Relaxed structures: amorphous SiO2/HfO2 with an oxide layer of 75% Nd and 25% W

Each slab has the added oxide between SiO2 below and HfO2 above. Learned potentials melted, quenched and relaxed it. DFT then relaxed only its middle, for up to 12 steps.

A slab (Hf24Nd6O111Si24W2), relaxed in r2SCAN:
167
Lattice="10.5 0 0 0 10.5 0 0 0 30" pbc="T T F"
O 8.124 0.929 5.344
O 9.106 3.44 5.545
O 7.974 6.078 5.488
O 0.269 1.223 5.616
O 7.489 8.835 5.561
O 5.513 0.102 5.657
Si 9.298 1.867 5.982
Si 7.098 10.354 6.006
O 2.879 0.58 6.156
O 4.642 2.486 6.249
Si 7.268 7.373 6.242
Si 8.251 4.642 6.267
O 5.643 7.14 6.281
O 1.047 9.253 6.421
Si 1.318 0.357 6.537
Si 4.408 0.924 6.541
O 6.774 4.021 6.466
O 4.247 4.987 6.503
O 2.831 7.26 6.6
Si 5.257 3.793 6.935
Si 4.265 6.544 6.924
Si 1.547 7.996 7.327
O 7.22 0.104 7.618
O 9.171 1.807 7.602
O 0.276 7.023 7.61
O 9.016 5.047 7.656
O 8.074 7.434 7.675
O 4.71 0.629 8.131
O 1.049 0.831 8.074
Si 9.333 6.546 8.23
O 5.75 8.758 8.434
O 5.366 3.629 8.548
O 4.401 6.579 8.546
O 2.059 8.61 8.735
Si 6.03 10.327 8.671
Si 10.263 1.562 8.755
O 2.837 3.448 9.108
O 0.23 2.947 9.439
Si 5.34 7.552 9.469
Si 4.315 3.751 9.768
O 9.284 6.56 9.814
O 9.58 0.591 9.859
O 6.678 6.803 10.047
O 6.202 0.375 10.171
Si 1.646 3.1 10.169
Si 1.697 8.465 10.316
O 0.131 8.744 10.438
O 4.013 5.061 10.746
Si 8.103 7.274 10.666
O 4.578 8.113 10.738
O 8.166 8.905 10.686
O 2.049 1.697 10.849
O 4.902 2.677 10.829
O 2.051 6.964 10.883
Si 9.52 9.839 10.902
O 1.552 4.336 11.229
Si 5.464 1.257 11.301
O 2.342 9.581 11.303
Si 2.605 5.552 11.427
Si 2.529 0.587 11.917
O 4.194 0.49 11.989
O 8.383 6.694 12.136
O 9.71 10.331 12.399
O 6.576 1.367 12.471
Nd 4.511 8.424 12.882
O 2.823 5.75 13.059
O 1.897 0.92 13.332
Si 7.82 6.406 13.604
O 6.46 7.303 13.813
O 2.431 8.778 13.902
Si 6.496 0.817 13.988
O 7.679 4.88 13.957
O 5.553 10.008 14.227
Nd 10.433 0.535 14.387
O 7.958 0.439 14.585
Si 2.731 5.879 14.669
O 8.929 7.124 14.686
O 5.876 2.003 14.918
O 3.781 7.128 15.067
O 1.293 6.504 15.252
Nd 7.748 3.263 15.451
Nd 7.222 8.759 15.476
O 3.33 4.767 15.646
W 2.295 8.602 15.663
O 9.853 2.312 15.793
O 0.495 8.868 15.796
O 2.829 10.225 16.128
W 10.08 6.832 16.287
O 9.515 5.183 16.453
Nd 4.678 1.022 16.616
O 6.018 4.477 16.844
Hf 4.671 5.932 16.817
O 6.218 10.062 17.046
O 5.926 7.451 17.126
O 8.859 8.056 17.058
O 2.955 7.77 17.29
O 7.54 2.361 17.729
O 0.354 7.011 17.941
Nd 9.923 3.06 17.96
O 1.436 1.86 18.518
O 4.487 2.399 18.557
O 4.115 5.08 18.599
Hf 6.405 3.584 18.68
O 1.154 4.52 18.713
Hf 6.235 8.888 18.681
O 4.323 10.167 18.749
O 8.119 4.641 18.832
O 8.107 10.011 18.796
O 0.964 9.575 18.906
Hf 9.58 8.569 19.037
Hf 2.722 3.294 19.135
Hf 2.86 8.707 19.139
O 7.633 7.582 19.457
O 4.756 7.761 19.611
O 9.722 1.79 19.992
Hf 0.994 0.702 20.212
O 2.438 7.092 20.237
Hf 8.035 0.766 20.324
Hf 4.601 0.914 20.331
O 6.383 2.041 20.255
Hf 0.886 5.753 20.262
Hf 8.142 5.871 20.343
Hf 4.298 6.026 20.376
O 9.893 7.104 20.368
O 2.8 1.942 20.623
O 6.152 4.987 20.61
O 6.197 9.973 20.702
O 2.747 4.606 20.801
O 2.762 9.923 20.801
O 9.72 9.867 20.797
O 9.774 4.632 20.866
O 0.985 0.568 22.436
O 4.485 0.575 22.433
O 7.985 0.575 22.435
O 0.989 5.818 22.44
O 4.486 5.827 22.438
O 7.984 5.828 22.44
O 0.987 3.292 22.631
O 4.486 3.3 22.634
O 7.989 3.302 22.628
O 0.986 8.542 22.622
O 4.487 8.549 22.635
O 7.985 8.549 22.634
Hf 2.736 4.414 22.923
Hf 6.237 4.418 22.919
Hf 9.739 4.416 22.922
Hf 2.735 9.662 22.915
Hf 6.235 9.666 22.921
Hf 9.736 9.665 22.916
Hf 0.985 1.825 24.021
Hf 4.485 1.827 24.019
Hf 7.986 1.831 24.017
Hf 0.986 7.08 24.02
Hf 4.485 7.077 24.024
Hf 7.985 7.081 24.025
O 2.734 0.532 24.387
O 6.233 0.537 24.39
O 9.735 0.535 24.388
O 6.238 2.978 24.443
O 9.736 2.977 24.448
O 2.738 5.785 24.394
O 6.234 5.787 24.393
O 9.736 5.787 24.393
O 2.73 8.227 24.446
O 9.739 8.229 24.444
O 2.734 2.974 24.451
O 6.236 8.229 24.452

A slab (Hf24Nd6O111Si24W2), relaxed in r2SCAN:
167
Lattice="10.5 0 0 0 10.5 0 0 0 30" pbc="T T F"
O 7.371 4.934 5.409
O 4.651 5.591 5.381
O 2.756 3.813 5.617
O 6.246 7.569 5.596
O 1.428 1.684 5.656
O 9.384 2.866 5.651
O 9.777 0.232 5.92
Si 6.162 5.963 5.898
O 4.251 1.66 6.083
Si 10.389 1.69 6.225
Si 8.045 3.649 6.237
Si 3.29 5.213 6.2
O 2.093 6.323 6.212
O 6.211 10.37 6.222
Si 2.782 2.344 6.305
O 6.855 2.518 6.261
O 8.3 8.687 6.369
Si 6.706 8.83 6.542
O 0.492 8.458 6.559
Si 5.757 1.38 6.696
Si 9.676 9.382 6.804
Si 1.117 7.121 7.251
O 6.214 5.723 7.504
O 8.59 4.231 7.677
O 3.717 4.89 7.73
O 10.267 6.33 7.736
O 10.495 1.789 7.856
O 2.528 2.356 7.924
O 6.161 8.542 8.039
O 5.701 1.542 8.309
O 9.468 9.701 8.375
O 0.676 4.146 8.541
Si 9.78 4.975 8.503
Si 5.046 5.304 8.535
O 2.06 7.514 8.522
Si 1.121 2.605 8.698
O 5.613 4.037 9.346
Si 5.262 8.223 9.366
O 3.863 9.062 9.432
O 4.87 6.618 9.482
Si 6.059 2.497 9.551
O 8.912 5.646 9.69
O 7.633 2.25 9.796
Si 2.384 8.42 9.824
O 1.164 9.533 9.942
Si 10.029 9.586 9.893
O 1.443 2.019 10.179
O 9.462 0.45 10.612
O 9.493 8.188 10.603
O 6.108 8.522 10.728
Si 8.774 1.909 10.874
O 5.255 2.065 10.872
O 9.759 3.221 10.857
Si 9.254 6.608 10.944
O 2.518 7.561 11.157
O 0.077 5.81 11.5
Si 1.627 2.118 11.777
O 8.006 6.352 11.944
Si 10.337 4.277 12.014
O 3.132 1.657 12.197
Si 4.533 2.521 12.222
O 6.71 0.04 12.308
O 1.343 3.646 12.256
Si 6.025 9.088 12.254
O 8.186 1.998 12.373
O 4.324 4.049 12.601
O 0.751 1.119 12.727
Nd 3.631 6.571 12.758
O 4.553 8.957 12.874
O 9.38 4.333 13.26
O 7.044 8.24 13.251
Si 7.265 6.607 13.361
O 5.361 1.837 13.497
O 5.843 5.899 13.61
W 7.26 1.163 13.786
O 0.018 7.617 13.819
Nd 3.335 0.032 14.3
O 9.159 0.553 14.267
Si 0.181 1.187 14.27
O 2.092 5.572 14.293
O 2.672 8.07 14.615
O 8.172 6.493 14.7
O 0.256 2.703 14.835
O 7.333 2.676 14.816
Nd 5.277 3.904 14.917
O 3.247 2.547 14.997
O 6.87 10.39 14.972
W 1.158 7.182 15.062
Nd 8.685 8.769 15.093
O 1.078 0.23 15.217
Nd 9.007 4.376 15.39
Hf 1.921 3.848 15.495
O 0.46 5.686 16.151
O 0.468 8.299 16.338
O 4.005 10.25 16.354
O 3.641 4.761 16.512
O 6.996 4.551 16.627
O 0.917 3.532 17.225
O 8.362 9.135 17.274
Nd 0.627 10.307 17.643
O 2.333 1.39 18.147
Hf 4.043 0.228 18.164
O 5.906 1.328 18.159
O 2.147 6.62 18.19
O 5.722 6.614 18.215
O 9.138 1.014 18.265
Hf 0.666 5.129 18.331
Hf 3.918 5.485 18.313
Hf 7.18 5.13 18.439
O 9.16 5.925 18.36
Hf 7.426 10.309 18.502
O 2.71 9.375 18.899
O 5.492 9.423 18.887
O 5.321 4.188 19.07
O 2.579 4.312 19.256
O 0.186 8.712 19.338
O 7.72 3.484 19.476
O 0.166 3.616 19.684
Hf 9.279 2.218 19.844
Hf 5.877 2.433 19.812
Hf 2.04 2.459 19.775
Hf 9.224 7.461 19.784
Hf 2.021 7.807 19.804
Hf 5.846 7.759 19.858
O 7.717 8.837 19.89
O 3.995 1.529 20.208
O 3.957 6.818 20.211
O 0.513 1.131 20.328
O 7.448 1.079 20.337
O 0.472 6.366 20.32
O 7.383 6.352 20.304
O 2.216 2.361 21.959
O 5.71 2.36 21.953
O 9.219 2.363 21.951
O 2.216 7.61 21.956
O 5.713 7.611 21.956
O 9.217 7.613 21.953
O 2.214 5.088 22.149
O 5.711 5.089 22.145
O 9.213 5.091 22.146
O 2.216 10.336 22.147
O 9.216 10.342 22.147
O 5.712 10.339 22.151
Hf 0.467 0.959 22.44
Hf 3.964 0.957 22.445
Hf 7.464 0.956 22.438
Hf 0.463 6.207 22.439
Hf 3.962 6.208 22.44
Hf 7.463 6.208 22.439
Hf 2.213 3.623 23.541
Hf 5.712 3.622 23.534
Hf 9.213 3.621 23.534
Hf 2.214 8.872 23.538
Hf 5.714 8.871 23.539
Hf 9.215 8.874 23.535
O 0.464 2.333 23.911
O 3.965 2.334 23.913
O 7.465 2.333 23.904
O 0.464 7.584 23.907
O 3.963 7.583 23.911
O 7.465 7.583 23.907
O 0.461 4.774 23.964
O 3.964 4.775 23.967
O 7.461 4.772 23.96
O 0.464 10.026 23.965
O 3.962 10.024 23.971
O 7.464 10.024 23.964

A slab (Hf24Nd6O111Si24W2), relaxed in r2SCAN:
167
Lattice="10.5 0 0 0 10.5 0 0 0 30" pbc="T T F"
O 0.847 8.879 5.24
O 0.932 1.259 5.455
O 0.265 6.257 5.567
O 2.784 7.264 5.582
Si 1.23 7.497 6.01
Si 0.783 10.255 6.091
O 1.045 3.868 6.16
O 8.918 4.305 6.229
O 5.348 8.243 6.192
O 4.71 5.647 6.32
Si 4.135 7.156 6.439
Si 10.377 4.962 6.473
Si 1.398 2.364 6.584
O 9.794 10.191 6.687
O 8.168 1.87 6.81
O 2.973 2.084 6.886
O 4.761 0.127 6.976
O 6.418 3.913 7.007
O 2.071 10.156 7.109
Si 7.937 3.423 7.184
O 7.31 9.97 7.192
Si 5.804 9.42 7.26
Si 8.584 0.428 7.434
Si 3.33 0.616 7.516
Si 5.347 4.935 7.635
O 1.03 7.616 7.639
O 0.608 2.029 7.965
O 10.328 5.417 8.036
O 3.703 7.353 7.998
O 4.253 4.157 8.545
O 5.888 6.121 8.658
O 8.192 3.64 8.757
Si 0.256 6.779 8.804
O 5.713 8.797 8.764
O 9.165 0.664 8.956
O 3.46 0.611 9.123
Si 4.938 7.411 9.054
Si 10.488 1.561 9.381
O 9.416 7.488 9.376
O 1.278 6.54 10.007
Si 3.858 3.875 10.123
O 10.075 2.876 10.306
Si 8.707 3.81 10.275
Si 2.559 0.039 10.379
O 1.082 0.838 10.36
O 2.636 2.937 10.487
O 1.896 9.028 10.473
O 4.559 7.58 10.598
O 5.272 3.436 10.787
O 3.49 5.298 10.802
O 9.029 5.335 10.824
Si 9.087 6.988 10.888
Si 1.368 7.668 11.182
O 7.739 3.155 11.365
O 7.721 7.634 11.417
O 3.628 0.079 11.59
Si 3.939 6.558 11.677
O 10.342 7.565 11.807
Si 6.233 2.861 11.918
O 5.993 1.268 12.035
O 2.47 7.172 12.257
Nd 1.245 2.832 12.365
Si 4.971 0.104 12.534
O 5.875 9.224 12.508
Si 7.319 8.54 12.71
O 4.685 6.212 13.005
O 8.464 9.687 12.968
O 9.672 1.75 13.254
O 6.147 3.619 13.344
O 3.225 3.223 13.629
O 1.885 1.008 13.708
O 0.659 4.701 13.701
O 7.452 7.446 13.95
O 4.501 0.343 14.038
W 8.856 0.538 14.262
Nd 2.978 5.457 14.3
Nd 9.19 5.132 14.637
O 7.443 1.417 14.79
W 3.051 1.73 14.851
Si 5.864 3.639 14.951
O 4.917 2.417 15.443
O 5.058 4.952 15.473
Si 7.88 7.97 15.467
O 7.63 9.535 15.501
O 10.03 0.308 15.582
O 7.332 3.825 15.633
O 9.351 7.3 15.724
O 1.901 2.658 15.906
O 3.504 6.947 15.956
Nd 5.735 0.356 16.243
O 3.211 0.482 16.268
O 7.031 7.205 16.636
O 9.214 4.888 16.859
Hf 5.113 6.323 17.031
Nd 1.026 0.989 17.321
O 6.5 2.109 17.633
Hf 7.873 3.526 17.652
Nd 2.259 7.533 17.739
Hf 8.93 6.663 17.865
O 9.365 2.257 18.092
O 4.598 7.986 18.206
O 3.825 5.484 18.293
O 0.472 6.197 18.297
O 6.728 5.314 18.39
O 9.362 8.541 18.423
O 5.986 10.241 18.453
O 1.609 9.522 18.603
O 4.18 2.063 19.325
O 1.035 1.927 19.404
Hf 6.112 1.451 19.536
O 8.906 5.715 19.675
Hf 5.481 8.827 19.803
O 7.604 3.242 19.867
O 8.049 0.545 20.03
O 7.247 7.987 20.028
Hf 9.565 2.021 20.084
Hf 0.455 5.648 20.2
O 2.308 7.126 20.166
Hf 8.836 9.155 20.211
Hf 3.73 5.555 20.263
O 2.177 4.308 20.435
Hf 7.058 5.162 20.372
Hf 2.689 2.178 20.494
Hf 1.598 9.177 20.547
O 10.393 0.008 20.814
O 5.244 4.187 20.797
O 5.077 7.019 20.84
O 5.333 0.082 20.87
O 2.575 0.25 20.935
O 10.188 3.806 20.874
O 10.378 7.595 20.869
O 8.923 2.049 22.47
O 3.676 2.051 22.473
O 3.671 5.543 22.475
O 8.92 5.543 22.477
O 3.674 9.042 22.476
O 8.923 9.04 22.475
O 0.949 2.046 22.67
O 6.2 2.044 22.665
O 0.946 5.545 22.678
O 6.198 5.543 22.672
O 0.949 9.042 22.673
O 6.199 9.043 22.67
Hf 5.087 0.294 22.959
Hf 10.337 0.294 22.957
Hf 5.083 3.793 22.958
Hf 10.334 3.794 22.962
Hf 5.084 7.292 22.959
Hf 10.334 7.294 22.965
Hf 2.421 2.045 24.057
Hf 7.671 2.045 24.054
Hf 2.42 5.543 24.062
Hf 7.669 5.542 24.06
Hf 2.42 9.042 24.06
Hf 7.669 9.042 24.058
O 3.714 0.296 24.429
O 8.963 0.296 24.424
O 3.712 3.793 24.431
O 8.962 3.793 24.434
O 3.711 7.293 24.43
O 8.961 7.294 24.435
O 1.274 0.295 24.483
O 6.524 0.296 24.483
O 1.271 3.792 24.489
O 6.521 3.792 24.483
O 1.271 7.296 24.493
O 6.521 7.294 24.486
